Relaxed point defects in ZrMgTeO6 (P321)

Each is one defect in a periodic cell, named by the atoms that it adds and removes. Nearby atoms may have rearranged, and its site needn't be the most stable one. Unless it was free, the lattice is the bulk crystal's, which may come from another functional.

One O vacancy (Mg9O53Te9Zr9), relaxed in r2SCAN:
80
Lattice="8.7022 0 -4.7875 -4.3511 7.5363 -4.7875 4.3511 7.5363 4.7875" pbc="T T T"
Mg 5.556 9.829 -7.261
Mg 5.603 5.335 -7.189
Mg 1.813 7.527 -7.162
O 7.277 9.346 -6.172
O 4.29 4.122 -6.122
O 7.264 4.356 -6.065
O 0.132 6.593 -6.086
O 1.402 9.275 -6.09
O 3.048 6.63 -5.812
O 5.849 6.82 -5.807
O 4.287 9.127 -5.816
Zr 7.572 7.797 -4.969
Zr 7.003 12.311 -4.867
Zr 7.087 2.738 -4.782
Zr 2.745 4.754 -4.779
Zr -1.162 7.536 -4.799
Te 4.383 7.515 -4.759
Zr 2.801 10.326 -4.835
Te 8.693 15.049 -4.784
O 8.562 13.441 -3.763
O 7.358 0.874 -3.739
O 4.288 5.9 -3.729
O -2.917 8.235 -3.737
O 5.874 8.197 -3.729
O 3.067 8.419 -3.715
O 2.932 3.19 -3.475
O 8.618 3.405 -3.542
O 1.385 5.791 -3.454
O -1.373 5.864 -3.456
O 0.103 8.494 -3.475
O 8.79 8.471 -3.486
O 7.268 10.73 -3.533
O 1.344 10.964 -3.502
O 4.338 10.98 -3.483
O 5.758 13.327 -3.463
O 5.655 3.433 -3.45
Te 8.552 5.146 -2.551
Te 0.012 10.117 -2.456
Mg 1.261 2.211 -2.385
Te 4.353 2.5 -2.365
Te -0.024 5.024 -2.4
Mg 10.49 7.548 -2.389
Mg 1.801 7.555 -2.406
Mg 5.624 9.749 -2.398
Te 8.678 10.068 -2.393
Te 4.353 12.567 -2.415
Mg 1.284 12.899 -2.419
Mg 5.487 5.277 -2.217
O 9.872 4.233 -1.402
O -0.069 11.681 -1.377
O 2.984 1.644 -1.339
O 1.279 4.131 -1.321
O 4.246 4.058 -1.281
O 7.166 4.354 -1.269
O 0.095 6.609 -1.286
O 8.837 6.69 -1.268
O 1.308 9.292 -1.305
O 7.324 9.261 -1.321
O 10.079 9.307 -1.348
O 5.653 11.675 -1.308
O 2.927 11.875 -1.324
O -0.133 1.57 -1.059
O 11.709 6.63 -1.061
O 3.047 6.654 -1.088
O 5.811 6.871 -1.071
O 4.221 9.166 -1.061
O 1.449 14.358 -1.04
Zr 2.688 4.83 0.013
Te 4.356 7.563 -0.01
Zr 7.579 7.561 -0.007
Zr 2.737 10.318 -0.003
O 4.267 5.948 1.01
O 5.781 8.269 1.043
O 2.993 8.447 1.018
O 2.921 3.211 1.255
O 1.468 5.839 1.293
O 7.355 5.885 1.33
O 8.86 8.489 1.31
O 1.287 10.947 1.297
O 4.281 10.974 1.322
